Relaxed point defects in Mg2Si (Fm-3m)

Each is one defect in a periodic cell, named by the atoms that it adds and removes. Nearby atoms may have rearranged, and its site needn't be the most stable one. Unless it was free, the lattice is the bulk crystal's, which may come from another functional.

One interstitial H atom (HMg32Si16, charge +1), relaxed in r2SCAN:
49
Lattice="-6.3377 6.3377 -6.3377 6.3377 6.3377 -6.3377 -6.3377 -6.3377 -6.3377" pbc="T T T"
H -6.3 6.341 -17.543
Mg -11.025 1.646 -14.267
Mg -7.907 1.587 -14.261
Mg -4.764 1.588 -14.26
Mg -1.646 1.65 -14.266
Mg -4.761 4.764 -14.264
Mg -4.761 7.913 -14.263
Mg -1.646 11.027 -14.266
Si -3.189 3.194 -12.674
Si -3.189 9.483 -12.675
Mg -7.905 1.587 -11.094
Mg -4.765 1.587 -11.094
Mg -1.651 1.655 -11.077
Mg -4.761 4.765 -11.084
Mg -1.584 4.769 -11.094
Mg -4.761 7.912 -11.084
Mg -1.584 7.908 -11.094
Mg -1.651 11.022 -11.077
Si -6.335 -3.177 -9.49
Si -9.511 0.001 -9.527
Si -3.159 0.001 -9.529
Si -6.335 3.179 -9.49
Si 0.002 3.163 -9.529
Si -3.174 6.339 -9.489
Si 3.18 6.339 -9.486
Si 0.002 9.514 -9.529
Mg -7.92 -1.571 -7.923
Mg -4.75 -1.572 -7.924
Mg -1.573 -1.574 -7.927
Mg -7.92 1.573 -7.923
Mg -4.75 1.574 -7.924
Mg -1.573 1.576 -7.927
Mg -4.688 4.694 -7.929
Mg -1.569 4.752 -7.923
Mg 1.574 4.751 -7.923
Si -6.335 6.339 -6.428
Si -3.144 -3.144 -6.337
Si -6.333 0.001 -6.339
Si 0.002 0.001 -6.339
Si -3.145 3.146 -6.337
Si 0.002 6.339 -6.339
Mg -4.749 -1.568 -4.756
Mg -4.749 1.571 -4.756
Mg -1.567 4.752 -4.757
Mg 1.573 4.752 -4.756
Mg -4.679 -4.679 -4.735
Mg -1.572 -1.573 -4.746
Mg -1.572 1.575 -4.746
Mg -4.679 4.682 -4.735

One interstitial H atom (HMg72Si36, charge -1), relaxed in r2SCAN:
109
Lattice="0 -6.3377 12.6755 12.6755 0 6.3377 -6.3377 12.6755 0" pbc="T T T"
Mg 1.584 1.584 1.58
Mg -1.583 4.752 1.587
Mg -1.588 7.928 1.58
Mg -4.748 11.089 1.579
Si 3.17 0.006 3.169
Si 0.002 3.164 3.167
Si -3.168 6.339 3.168
Si 3.166 6.336 3.171
Si 0.008 9.509 3.172
Mg 4.749 1.59 4.748
Mg -1.587 11.093 4.748
Mg 1.579 -1.578 4.753
Mg -1.59 1.588 4.759
Mg 1.582 1.587 4.756
Mg 7.923 1.594 4.751
Mg -1.59 4.751 4.758
Mg 1.579 4.753 4.751
Mg 4.757 4.76 4.754
Mg -4.754 7.924 4.752
Mg -1.584 7.918 4.752
Mg 1.584 7.919 4.76
Mg 4.759 7.925 4.75
Mg 1.59 11.086 4.753
Si -0.009 0.009 6.347
Si 6.339 0 6.338
Si 3.169 3.174 6.334
Si 9.507 3.165 6.347
Si -0.009 6.33 6.344
Si 6.348 6.347 6.331
Si -3.169 9.51 6.331
Si 3.169 9.503 6.343
Mg 1.582 -1.583 7.921
Mg 4.753 -1.593 7.926
Mg 7.928 -1.589 7.928
Mg 1.575 1.587 7.926
Mg 4.748 1.59 7.923
Mg 7.925 1.583 7.929
Mg 11.097 1.579 7.924
Mg 1.579 4.752 7.925
Mg 4.755 4.757 7.916
Mg 7.922 4.759 7.924
Mg -4.747 7.914 7.927
Mg -1.586 7.918 7.927
Mg 1.582 7.916 7.922
Mg 4.76 7.924 7.924
Mg 7.929 7.926 7.916
Mg 4.756 11.09 7.92
Mg -1.644 1.644 7.982
Mg -1.641 4.697 7.975
Si 0.002 -3.169 9.506
Si 6.347 -3.169 9.51
Si 3.171 -0.006 9.507
Si 9.507 -0.005 9.506
H -3.181 3.149 9.48
Si 0.048 3.169 9.508
Si 6.33 3.167 9.504
Si 3.172 6.339 9.505
Si -3.164 6.387 9.508
Si 6.337 9.511 9.509
Mg -1.639 1.634 11.037
Mg -4.699 4.7 11.037
Mg -1.635 4.702 11.039
Mg 1.592 -4.756 11.087
Mg -1.589 -1.58 11.088
Mg 1.582 -1.587 11.093
Mg 4.762 -1.583 11.098
Mg 7.922 -1.585 11.095
Mg 11.092 -1.582 11.096
Mg 1.579 1.59 11.088
Mg 4.754 1.581 11.095
Mg 7.928 1.591 11.1
Mg 1.579 4.748 11.086
Mg 7.927 4.749 11.095
Mg 4.756 4.758 11.094
Mg -1.587 7.919 11.088
Mg 1.588 7.922 11.092
Mg 4.756 7.92 11.092
Si 9.506 3.174 12.623
Si 3.171 -3.164 12.679
Si 9.506 -3.171 12.672
Si -0.007 0.006 12.67
Si 6.347 0.009 12.685
Si -3.165 3.167 12.721
Si 3.17 3.169 12.675
Si -6.329 6.33 12.667
Si -0.007 6.332 12.669
Si 6.346 6.332 12.682
Mg 4.754 -4.75 14.257
Mg 7.916 -4.752 14.255
Mg 1.583 -1.582 14.26
Mg 4.752 -1.582 14.259
Mg 7.927 -1.578 14.264
Mg 11.085 -1.58 14.265
Mg 1.584 1.581 14.258
Mg 4.762 1.592 14.267
Mg 7.983 1.644 14.32
Mg -1.589 4.749 14.253
Mg 4.76 4.748 14.264
Mg 7.982 4.7 14.317
Mg 1.586 4.758 14.257
Mg 4.757 7.926 14.259
Si 6.329 -3.168 15.842
Si 9.505 -0.054 15.848
Si 6.289 3.173 15.846
Si 3.167 6.345 15.845
Mg 11.095 -4.753 17.431
Mg 7.924 -1.581 17.426
Mg 7.98 1.642 17.373
Mg 4.76 4.752 17.427

One interstitial Li atom (LiMg72Si36, charge +1), relaxed in r2SCAN:
109
Lattice="0 -6.3377 12.6755 12.6755 0 6.3377 -6.3377 12.6755 0" pbc="T T T"
Mg 1.585 1.582 1.588
Mg -1.587 4.748 1.585
Mg -1.576 7.918 1.596
Mg -4.758 11.097 1.593
Si 3.172 -0.007 3.168
Si 0 3.169 3.172
Si -3.168 6.337 3.168
Si -0.004 9.507 3.166
Mg -1.58 1.579 4.744
Mg -1.576 4.761 4.743
Mg 1.588 7.93 4.745
Mg 1.59 -1.594 4.75
Mg 1.59 1.585 4.751
Mg 4.757 1.577 4.758
Mg 7.924 1.58 4.758
Mg 1.589 4.751 4.753
Mg 4.752 4.75 4.754
Mg -4.75 7.926 4.752
Mg -1.587 7.926 4.751
Mg 4.744 7.915 4.758
Mg -1.579 11.092 4.76
Mg 1.579 11.094 4.753
Si 0.011 -0.012 6.326
Si 6.338 0 6.337
Si 12.664 0.011 6.349
Si 3.169 3.167 6.343
Si 9.507 3.173 6.332
Si 0.011 6.35 6.326
Si 6.327 6.326 6.349
Si -3.169 9.502 6.343
Si 3.169 9.508 6.333
Si -3.169 3.172 6.383
Mg 1.591 -1.585 7.924
Mg 4.752 -1.58 7.916
Mg 7.918 -1.577 7.917
Mg -1.526 1.531 7.865
Mg 1.594 1.577 7.916
Mg 4.76 1.581 7.922
Mg 7.917 1.584 7.915
Mg 11.085 1.594 7.924
Mg 4.75 4.745 7.929
Mg 7.925 4.749 7.924
Mg -1.53 4.809 7.866
Mg 1.593 4.76 7.917
Mg -4.76 7.931 7.915
Mg -1.579 7.934 7.916
Mg 1.585 7.925 7.92
Mg 4.748 7.924 7.922
Mg 7.914 7.913 7.932
Mg 4.748 11.09 7.924
Si 0 -3.169 9.506
Si 6.333 -3.17 9.503
Si 3.165 0.005 9.506
Si 9.503 0.008 9.506
Li -3.166 3.161 9.504
Si -0.045 3.169 9.508
Si 6.342 3.168 9.509
Si -3.171 6.292 9.507
Si 3.163 6.334 9.507
Si 6.338 9.506 9.504
Mg 1.578 -4.743 11.098
Mg -1.577 -1.594 11.097
Mg 1.587 -1.587 11.088
Mg 4.746 -1.586 11.084
Mg 7.921 -1.588 11.084
Mg 11.09 -1.582 11.086
Mg -1.529 1.527 11.148
Mg 1.595 1.578 11.098
Mg 4.75 1.584 11.084
Mg 7.916 1.582 11.08
Mg -4.811 4.806 11.146
Mg -1.53 4.81 11.149
Mg 1.592 4.759 11.098
Mg 4.753 4.753 11.088
Mg 7.914 4.758 11.079
Mg -1.58 7.93 11.095
Mg 1.585 7.929 11.09
Mg 4.747 7.924 11.086
Si -3.17 3.164 12.631
Si 3.167 -3.174 12.674
Si 9.508 -3.164 12.676
Si 0.011 -0.012 12.687
Si 6.326 -0.013 12.663
Si 3.169 3.168 12.675
Si 0.011 6.35 12.688
Si 6.327 6.349 12.664
Mg 7.865 1.528 14.201
Mg 7.867 4.811 14.205
Mg 7.93 -4.752 14.266
Mg 4.754 -4.75 14.265
Mg 1.59 -1.587 14.265
Mg 4.752 -1.592 14.26
Mg 7.917 -1.592 14.255
Mg 11.097 -1.595 14.252
Mg 1.585 1.585 14.262
Mg 4.744 1.578 14.252
Mg -1.579 4.755 14.27
Mg 1.588 4.753 14.266
Mg 4.742 4.76 14.252
Mg 4.751 7.925 14.262
Si 6.343 -3.169 15.847
Si 3.174 0.003 15.843
Si 9.508 0.048 15.844
Si 6.382 3.169 15.841
Si 3.172 6.332 15.845
Mg 11.085 -4.753 17.426
Mg 7.916 -1.596 17.434
Mg 4.743 4.761 17.434
Mg 7.866 1.53 17.485

One interstitial Cu atom (CuMg72Si36, charge +1), relaxed in r2SCAN:
109
Lattice="0 -6.3377 12.6755 12.6755 0 6.3377 -6.3377 12.6755 0" pbc="T T T"
Si -0.003 0.005 0.003
Mg 1.584 1.582 1.586
Mg -1.588 4.749 1.584
Mg -1.573 7.914 1.593
Mg -4.761 11.099 1.587
Si 3.171 -0.007 3.167
Si 0.001 3.172 3.171
Si -3.169 6.337 3.169
Si -0.006 9.507 3.164
Mg -1.576 1.575 4.745
Mg 1.59 1.584 4.75
Mg -1.572 4.766 4.745
Mg -1.588 7.927 4.75
Mg 1.589 7.931 4.745
Mg 1.589 -1.595 4.751
Mg 4.756 1.576 4.758
Mg 7.925 1.581 4.758
Mg 1.59 4.754 4.753
Mg 4.752 4.753 4.756
Mg -4.751 7.923 4.753
Mg 4.75 7.911 4.76
Mg -1.579 11.092 4.76
Mg 1.58 11.094 4.752
Si 0.008 -0.011 6.326
Si 6.339 0.001 6.337
Si 3.164 3.165 6.346
Si 9.508 3.175 6.33
Si 0.007 6.35 6.327
Si 6.334 6.332 6.342
Si -3.17 9.501 6.343
Si 3.172 9.512 6.331
Si -3.165 3.172 6.366
Mg 1.591 -1.585 7.923
Mg 4.75 -1.577 7.915
Mg 7.92 -1.574 7.916
Mg -1.547 1.541 7.875
Mg 1.584 1.572 7.91
Mg 4.759 1.582 7.922
Mg 7.918 1.585 7.915
Mg 11.09 1.592 7.919
Mg 4.751 4.748 7.926
Mg -1.551 4.799 7.877
Mg 1.584 4.767 7.912
Mg 7.924 4.75 7.924
Mg -4.764 7.925 7.912
Mg -1.575 7.933 7.912
Mg 1.587 7.927 7.918
Mg 4.748 7.922 7.919
Mg 7.911 7.91 7.926
Mg 4.751 11.092 7.922
Si 0 -3.168 9.505
Si 6.33 -3.168 9.502
Si 3.161 0.011 9.506
Si 9.505 0.009 9.506
Cu -3.087 3.158 9.478
Si -0.05 3.17 9.505
Si 6.343 3.17 9.51
Si -3.167 6.311 9.505
Si 3.159 6.332 9.507
Si 6.336 9.502 9.504
Mg 1.576 -4.75 11.099
Mg -1.573 -1.589 11.1
Mg 1.586 -1.587 11.089
Mg 4.747 -1.581 11.087
Mg 7.921 -1.585 11.085
Mg 11.09 -1.584 11.085
Mg -1.556 1.544 11.134
Mg 1.583 1.574 11.102
Mg 4.749 1.586 11.084
Mg 7.914 1.581 11.086
Mg -4.779 4.774 11.114
Mg -1.558 4.793 11.133
Mg 1.582 4.764 11.102
Mg 4.752 4.753 11.088
Mg 7.911 4.76 11.086
Mg -1.577 7.926 11.097
Mg 1.584 7.929 11.092
Mg 4.748 7.919 11.09
Si 3.167 -3.174 12.67
Si 9.508 -3.162 12.678
Si 0.006 -0.009 12.684
Si 6.333 -0.004 12.667
Si -3.169 3.165 12.653
Si 3.166 3.169 12.671
Si 0.005 6.346 12.684
Si 6.333 6.343 12.67
Mg 11.101 -1.593 14.248
Mg 4.748 1.575 14.245
Mg 7.892 1.556 14.228
Mg 4.747 4.763 14.246
Mg 7.894 4.784 14.232
Mg 7.929 -4.753 14.264
Mg 4.753 -4.749 14.264
Mg 1.59 -1.584 14.262
Mg 4.754 -1.589 14.258
Mg 7.914 -1.584 14.252
Mg 1.585 1.584 14.261
Mg -1.577 4.759 14.267
Mg 1.588 4.753 14.265
Mg 4.752 7.923 14.262
Si 6.344 -3.167 15.848
Si 3.176 0.004 15.842
Si 9.51 0.031 15.842
Si 6.361 3.168 15.839
Si 3.173 6.33 15.844
Mg 11.087 -4.754 17.426
Mg 7.914 -1.588 17.437
Mg 4.752 4.765 17.437
Mg 7.894 1.562 17.454

One interstitial Cu atom (CuMg72Si36, charge -1), relaxed in r2SCAN:
109
Lattice="0 -6.3377 12.6755 12.6755 0 6.3377 -6.3377 12.6755 0" pbc="T T T"
Mg 1.587 1.584 1.585
Mg -1.586 4.745 1.595
Mg -1.59 7.93 1.594
Mg -4.742 11.085 1.585
Si 3.173 0.005 3.167
Si 0.002 3.163 3.171
Si -3.168 6.337 3.169
Si 3.169 6.334 3.171
Si 0.01 9.511 3.17
Mg 1.587 -1.588 4.743
Mg 1.585 1.588 4.75
Mg 4.75 1.588 4.746
Mg -1.598 4.749 4.746
Mg 1.581 4.748 4.748
Mg -4.751 7.928 4.744
Mg -1.588 7.923 4.742
Mg 1.586 7.927 4.75
Mg 4.752 7.924 4.746
Mg -1.587 11.091 4.744
Mg 1.59 11.088 4.749
Mg -1.595 1.589 4.75
Mg 7.927 1.597 4.751
Mg 4.755 4.757 4.752
Si -0.001 -0.003 6.337
Si 6.339 -0.001 6.337
Si 3.168 3.171 6.337
Si -0.005 6.337 6.332
Si 6.342 6.339 6.343
Si -3.171 9.507 6.326
Si 3.169 9.504 6.34
Si 9.509 3.168 6.35
Mg 1.587 -1.592 7.925
Mg 4.75 -1.598 7.924
Mg 7.926 -1.589 7.929
Mg -1.584 1.586 7.923
Mg 1.585 1.583 7.928
Mg 4.749 1.586 7.927
Mg 7.925 1.584 7.931
Mg 11.09 1.587 7.931
Mg -1.587 4.748 7.923
Mg 4.752 4.748 7.926
Mg 1.583 4.751 7.929
Mg 7.926 4.752 7.934
Mg -4.742 7.924 7.929
Mg -1.591 7.928 7.926
Mg 1.582 7.918 7.923
Mg 4.756 7.926 7.928
Mg 7.937 7.926 7.929
Mg 4.753 11.087 7.925
Si 0.001 -3.169 9.506
Si 3.166 -0.008 9.507
Si 9.502 -0.005 9.507
Cu -3.16 3.155 9.505
Si 0.017 3.166 9.512
Si 6.328 3.164 9.506
Si 3.168 6.339 9.503
Si -3.165 6.355 9.502
Si 0.007 9.499 9.508
Si 6.336 9.511 9.505
Mg 1.594 -4.747 11.081
Mg -1.595 -1.588 11.085
Mg 1.585 -1.596 11.087
Mg 4.751 -1.593 11.087
Mg 7.923 -1.593 11.088
Mg 11.088 -1.585 11.089
Mg -1.583 1.578 11.09
Mg 1.588 1.59 11.085
Mg 4.748 1.581 11.086
Mg 7.926 1.595 11.089
Mg -4.749 4.747 11.083
Mg 1.586 4.744 11.084
Mg 7.928 4.745 11.083
Mg -1.586 4.753 11.087
Mg 4.752 4.755 11.088
Mg -1.593 7.921 11.082
Mg 1.587 7.927 11.089
Mg 4.749 7.926 11.083
Si 3.17 -3.171 12.679
Si 9.505 -3.167 12.672
Si 0.001 -0.005 12.681
Si 6.336 -0.002 12.673
Si -3.16 3.157 12.689
Si 3.169 3.168 12.675
Si 9.498 3.177 12.661
Si -6.335 6.338 12.674
Si 0.002 6.338 12.679
Si 6.338 6.341 12.672
Mg 4.753 -4.745 14.262
Mg 7.925 -4.745 14.263
Mg 1.589 -1.59 14.269
Mg 4.75 -1.59 14.262
Mg 7.931 -1.583 14.269
Mg 11.082 -1.592 14.27
Mg 1.587 1.582 14.264
Mg 4.75 1.592 14.267
Mg 7.921 1.585 14.262
Mg -1.589 4.741 14.262
Mg 4.751 4.747 14.266
Mg 1.59 4.756 14.265
Mg 7.925 4.755 14.266
Mg 4.753 7.933 14.264
Si 6.331 -3.162 15.842
Si 9.504 -0.014 15.849
Si 6.317 3.17 15.838
Si 3.171 6.345 15.845
Mg 11.09 -4.748 17.426
Mg 7.93 -1.59 17.424
Mg 7.922 1.59 17.427
Mg 4.753 4.753 17.423

One interstitial Cu atom (CuMg72Si36, atomic moments summing to 0.3 μB), relaxed in r2SCAN:
109
Lattice="0 -6.3377 12.6755 12.6755 0 6.3377 -6.3377 12.6755 0" pbc="T T T"
Mg 1.588 1.582 1.584
Mg -1.585 4.747 1.589
Mg -1.579 7.922 1.595
Mg -4.749 11.09 1.584
Si 3.174 -0.001 3.167
Si 0.003 3.167 3.171
Si -3.166 6.336 3.169
Si 0.006 9.509 3.168
Mg 1.591 -1.592 4.746
Mg -1.583 1.583 4.746
Mg 1.59 1.586 4.75
Mg -1.583 4.756 4.745
Mg -4.749 7.925 4.749
Mg -1.585 7.925 4.746
Mg 1.591 7.929 4.748
Mg 4.756 1.583 4.752
Mg 7.928 1.59 4.755
Mg 1.588 4.751 4.75
Mg 4.757 4.756 4.754
Mg 4.754 7.919 4.752
Mg -1.58 11.092 4.752
Mg 1.588 11.091 4.751
Si 0.007 -0.007 6.331
Si 6.341 0.001 6.337
Si -3.166 3.175 6.346
Si 3.169 3.168 6.341
Si 9.51 3.171 6.34
Si 0.005 6.344 6.329
Si 6.342 6.337 6.34
Si -3.168 9.504 6.334
Si 3.172 9.508 6.336
Mg 1.591 -1.589 7.923
Mg 4.752 -1.587 7.919
Mg 7.925 -1.582 7.923
Mg -1.56 1.558 7.894
Mg 1.587 1.579 7.92
Mg 4.756 1.585 7.924
Mg 7.924 1.585 7.923
Mg 11.093 1.588 7.923
Mg 4.755 4.749 7.924
Mg -1.563 4.78 7.895
Mg 1.586 4.758 7.921
Mg 7.927 4.752 7.928
Mg -4.75 7.924 7.92
Mg -1.581 7.933 7.919
Mg 1.587 7.923 7.92
Mg 4.756 7.924 7.922
Mg 7.927 7.918 7.926
Mg 4.755 11.09 7.922
Si 0.003 -3.169 9.506
Si 3.166 0.001 9.506
Si 9.507 0.002 9.506
Cu -3.085 3.157 9.477
Si -0.019 3.168 9.508
Si 6.338 3.166 9.508
Si -3.162 6.334 9.502
Si 3.167 6.336 9.505
Si 0.002 9.505 9.505
Si 6.338 9.506 9.505
Mg 1.589 -4.75 11.089
Mg -1.581 -1.59 11.092
Mg 1.588 -1.592 11.088
Mg 4.752 -1.586 11.088
Mg 7.924 -1.588 11.087
Mg 11.092 -1.585 11.087
Mg -1.567 1.559 11.115
Mg 1.586 1.584 11.092
Mg 4.751 1.583 11.086
Mg 7.924 1.589 11.089
Mg -4.758 4.753 11.092
Mg -1.57 4.775 11.113
Mg 1.585 4.753 11.091
Mg 4.754 4.754 11.088
Mg 7.923 4.751 11.086
Mg -1.582 7.925 11.089
Mg 1.588 7.928 11.09
Mg 4.752 7.922 11.087
Si 3.171 -3.172 12.675
Si 9.509 -3.165 12.675
Si 0.006 -0.008 12.682
Si 6.338 -0.002 12.671
Si -3.16 3.161 12.675
Si 3.168 3.169 12.671
Si -6.334 6.338 12.674
Si 0.006 6.342 12.681
Si 6.338 6.341 12.672
Mg 7.909 1.575 14.25
Mg 4.756 -4.747 14.262
Mg 7.929 -4.749 14.264
Mg 1.592 -1.588 14.265
Mg 4.755 -1.589 14.259
Mg 7.926 -1.582 14.261
Mg 11.094 -1.594 14.259
Mg 1.588 1.583 14.262
Mg 4.749 1.584 14.256
Mg -1.58 4.75 14.265
Mg 1.591 4.755 14.264
Mg 4.748 4.754 14.256
Mg 7.912 4.766 14.253
Mg 4.755 7.927 14.263
Si 6.339 -3.164 15.845
Si 3.174 -0.001 15.844
Si 9.512 0.007 15.845
Si 6.331 3.17 15.836
Si 3.173 6.339 15.845
Mg 11.092 -4.752 17.427
Mg 7.925 -1.587 17.429
Mg 7.915 1.584 17.434
Mg 4.754 4.758 17.428

One interstitial Na atom (Mg72NaSi36, charge +1), relaxed in r2SCAN:
109
Lattice="0 -6.3377 12.6755 12.6755 0 6.3377 -6.3377 12.6755 0" pbc="T T T"
Mg 1.587 1.583 1.588
Mg -1.588 4.746 1.584
Mg -1.578 7.921 1.604
Mg -4.756 11.096 1.603
Si 3.172 -0.004 3.17
Si 0.002 3.167 3.17
Si -3.168 6.337 3.168
Si -0.002 9.508 3.168
Mg 1.593 -1.596 4.747
Mg -1.582 1.579 4.734
Mg -1.578 4.759 4.734
Mg 1.59 7.933 4.744
Mg 1.592 1.586 4.75
Mg 4.757 1.578 4.757
Mg 7.922 1.579 4.758
Mg 1.589 4.749 4.752
Mg 4.752 4.748 4.752
Mg -4.749 7.928 4.751
Mg -1.588 7.928 4.75
Mg 4.734 7.917 4.757
Mg -1.579 11.093 4.76
Mg 1.578 11.093 4.754
Si 0.017 -0.019 6.319
Si 6.338 -0.001 6.337
Si 3.171 3.166 6.339
Si 9.506 3.169 6.335
Si 0.018 6.356 6.319
Si -3.168 9.505 6.34
Si 3.167 9.508 6.336
Si 12.658 0.018 6.355
Si -3.169 3.171 6.371
Si 6.321 6.32 6.355
Mg -1.503 1.507 7.842
Mg -1.506 4.833 7.84
Mg 1.593 -1.585 7.925
Mg 4.754 -1.58 7.916
Mg 7.919 -1.578 7.917
Mg 1.604 1.578 7.917
Mg 4.76 1.581 7.92
Mg 7.917 1.582 7.915
Mg 11.082 1.595 7.927
Mg 4.747 4.742 7.93
Mg 7.926 4.747 7.924
Mg 1.603 4.758 7.917
Mg -4.757 7.94 7.916
Mg -1.579 7.944 7.918
Mg 1.586 7.926 7.922
Mg 4.749 7.926 7.923
Mg 7.916 7.916 7.94
Mg 4.746 11.089 7.924
Si 0 -3.17 9.505
Si 6.336 -3.167 9.503
Si 3.168 0.002 9.505
Si 9.504 0.003 9.504
Na -3.165 3.172 9.505
Si -0.034 3.17 9.506
Si 6.339 3.167 9.506
Si -3.169 6.304 9.507
Si 3.166 6.337 9.505
Si 6.336 9.507 9.505
Mg 1.581 -4.734 11.096
Mg -1.58 -1.603 11.095
Mg 1.588 -1.588 11.087
Mg 4.744 -1.589 11.081
Mg 7.922 -1.589 11.083
Mg 11.089 -1.584 11.085
Mg 1.604 1.581 11.094
Mg 4.751 1.585 11.083
Mg 7.918 1.582 11.071
Mg 1.602 4.757 11.095
Mg 4.753 4.752 11.086
Mg 7.916 4.755 11.07
Mg -1.581 7.939 11.094
Mg 1.586 7.929 11.088
Mg 4.744 7.928 11.082
Mg -1.506 1.504 11.17
Mg -4.835 4.831 11.169
Mg -1.504 4.835 11.172
Si -3.17 3.167 12.64
Si 3.168 -3.171 12.676
Si 9.507 -3.166 12.674
Si 0.018 -0.018 12.693
Si 6.319 -0.019 12.656
Si 3.169 3.168 12.675
Si 0.019 6.357 12.694
Si 6.32 6.356 12.657
Mg 7.841 1.505 14.179
Mg 7.843 4.835 14.181
Mg 4.753 -4.749 14.266
Mg 7.932 -4.749 14.269
Mg 1.593 -1.591 14.268
Mg 4.751 -1.592 14.262
Mg 7.919 -1.601 14.256
Mg 11.094 -1.605 14.253
Mg 1.585 1.586 14.264
Mg 4.735 1.579 14.255
Mg -1.581 4.755 14.279
Mg 1.587 4.752 14.267
Mg 4.733 4.758 14.255
Mg 4.749 7.925 14.263
Si 6.339 -3.172 15.846
Si 3.171 0 15.844
Si 9.507 0.036 15.844
Si 6.371 3.17 15.843
Si 3.169 6.334 15.845
Mg 11.083 -4.754 17.425
Mg 7.917 -1.607 17.432
Mg 4.733 4.76 17.434
Mg 7.843 1.507 17.507

One interstitial C atom (CMg32Si16, charge +2), loosely relaxed in r2SCAN:
49
Lattice="-6.3377 6.3377 -6.3377 6.3377 6.3377 -6.3377 -6.3377 -6.3377 -6.3377" pbc="T T T"
Mg -4.755 4.777 -14.293
Mg -4.756 7.901 -14.292
Mg -1.575 4.768 -14.237
Mg -1.574 7.907 -14.236
Si -9.469 3.203 -12.677
Si -3.222 3.182 -12.677
Si -6.314 6.338 -12.678
Mg -10.999 1.545 -11.132
Mg -7.932 1.601 -11.078
Mg -4.827 1.589 -11.089
Mg -4.756 4.777 -11.062
Mg -1.575 4.767 -11.118
Mg -4.756 7.901 -11.063
Mg -1.574 7.909 -11.117
Mg -1.786 1.712 -10.965
Si -0.001 3.122 -9.556
Si 0 9.556 -9.556
Si -9.469 0.002 -9.474
Si -3.222 0 -9.496
Si -6.337 3.218 -9.459
Si -3.131 6.339 -9.543
Si 3.116 6.338 -9.523
Mg 4.549 4.624 -8.053
Mg 4.55 8.05 -8.053
Mg -4.756 -1.616 -7.901
Mg -1.575 -1.559 -7.91
Mg -4.756 1.616 -7.901
Mg -1.575 1.56 -7.911
Mg -1.593 4.739 -7.939
Mg -4.661 4.791 -7.886
Mg 1.509 4.75 -7.928
Mg -4.662 7.884 -7.885
Mg -1.593 7.937 -7.939
Mg 1.511 7.927 -7.928
Si -6.314 0 -6.339
Si -3.131 3.133 -6.339
Si 3.116 3.156 -6.339
C -5.069 6.336 -6.34
Si -0.044 6.339 -6.339
Si 5.853 6.337 -6.341
Mg -4.756 -1.615 -4.778
Mg -1.574 -1.559 -4.77
Mg -4.756 1.614 -4.777
Mg -1.573 1.56 -4.769
Mg 1.508 4.75 -4.751
Mg -4.664 4.79 -4.793
Mg -1.596 4.74 -4.741
Mg 4.55 4.625 -4.628
Si 0 3.122 -3.122

One interstitial C atom (CMg72Si36), relaxed in r2SCAN:
109
Lattice="0 -6.3377 12.6755 12.6755 0 6.3377 -6.3377 12.6755 0" pbc="T T T"
Mg 1.495 1.665 1.552
Mg -1.582 4.758 1.593
Mg -1.591 7.911 1.595
Mg -4.762 10.925 1.745
Si 3.117 -0.006 3.141
Si 0.004 3.225 3.228
Si -3.164 6.322 3.181
Si 3.167 6.317 3.17
Si 0.002 9.504 3.168
Mg -1.566 1.589 4.733
Mg 1.57 1.591 4.742
Mg 4.74 1.556 4.745
Mg 4.758 7.85 4.744
Mg -1.599 11.08 4.743
Mg 1.571 -1.609 4.794
Mg 7.952 1.574 4.763
Mg 4.747 4.713 4.753
Mg -1.578 4.756 4.775
Mg 1.581 4.753 4.781
Mg -4.748 7.866 4.801
Mg -1.582 7.918 4.758
Mg 1.586 7.911 4.752
Mg 1.593 11.089 4.758
Si -0.006 0.011 6.324
Si 6.337 -0.017 6.327
Si 3.168 3.148 6.342
Si 9.494 3.188 6.338
Si 6.33 6.295 6.344
Si -3.164 9.491 6.344
Si 3.201 9.492 6.342
Si 6.338 12.191 6.343
Si 0.002 6.344 6.353
Mg 1.585 -1.574 7.905
Mg 4.756 -1.605 7.917
Mg 7.929 -1.59 7.913
Mg -1.59 1.578 7.918
Mg 1.58 1.574 7.918
Mg 4.761 1.566 7.917
Mg 7.953 1.568 7.905
Mg 11.184 1.666 7.886
Mg -1.602 4.745 7.935
Mg 1.575 4.737 7.93
Mg 4.748 4.709 7.925
Mg 7.923 4.727 7.928
Mg -4.767 7.915 7.936
Mg -1.598 7.911 7.936
Mg 1.586 7.905 7.939
Mg 4.758 7.85 7.943
Mg 7.906 7.853 7.943
Mg 4.755 10.926 8.082
Si 0.004 -3.119 9.439
Si 3.172 -0.005 9.496
Si 9.549 -0.014 9.476
Si 6.349 3.137 9.505
Si -0.018 3.158 9.51
Si -3.217 6.327 9.539
Si 3.159 6.302 9.516
Si 0 9.485 9.501
Si 6.33 9.378 9.614
Mg -4.762 4.584 10.941
Mg 1.503 -4.665 11.126
Mg -1.583 -1.58 11.08
Mg 1.586 -1.573 11.077
Mg 4.767 -1.598 11.073
Mg 7.935 -1.619 11.069
Mg 11.094 -1.609 11.134
Mg -1.601 1.57 11.08
Mg 1.581 1.578 11.084
Mg 4.76 1.56 11.077
Mg 7.944 1.558 11.071
Mg 1.572 4.729 11.095
Mg 4.758 4.72 11.087
Mg 7.923 4.721 11.087
Mg -1.6 4.751 11.103
Mg -1.614 7.911 11.102
Mg 1.573 7.905 11.095
Mg 4.741 7.855 11.138
Si 6.352 -0.046 12.638
C 0.008 -5.03 12.675
Si 9.496 -3.199 12.68
Si 3.187 -3.143 12.67
Si -0.009 0.005 12.672
Si 3.164 3.146 12.666
Si -3.211 3.153 12.68
Si 9.512 3.152 12.67
Si -0.004 6.321 12.683
Si 6.339 6.288 12.699
Mg 11.091 -1.586 14.241
Mg 4.753 1.526 14.218
Mg 7.924 1.527 14.22
Mg 4.762 4.71 14.229
Mg 7.911 4.714 14.231
Mg 4.722 -4.763 14.251
Mg 7.928 -4.781 14.271
Mg 1.581 -1.576 14.271
Mg 4.764 -1.613 14.254
Mg 7.919 -1.621 14.254
Mg 1.582 1.576 14.259
Mg 1.601 4.744 14.269
Mg -1.597 4.75 14.256
Mg 4.768 7.916 14.276
Si 6.334 -3.204 15.847
Si 9.501 -0.024 15.834
Si 6.333 3.028 15.76
Si 3.222 6.327 15.877
Mg 4.757 4.584 17.28
Mg 7.914 -1.618 17.423
Mg 7.906 1.511 17.421
Mg 11.186 -4.675 17.465
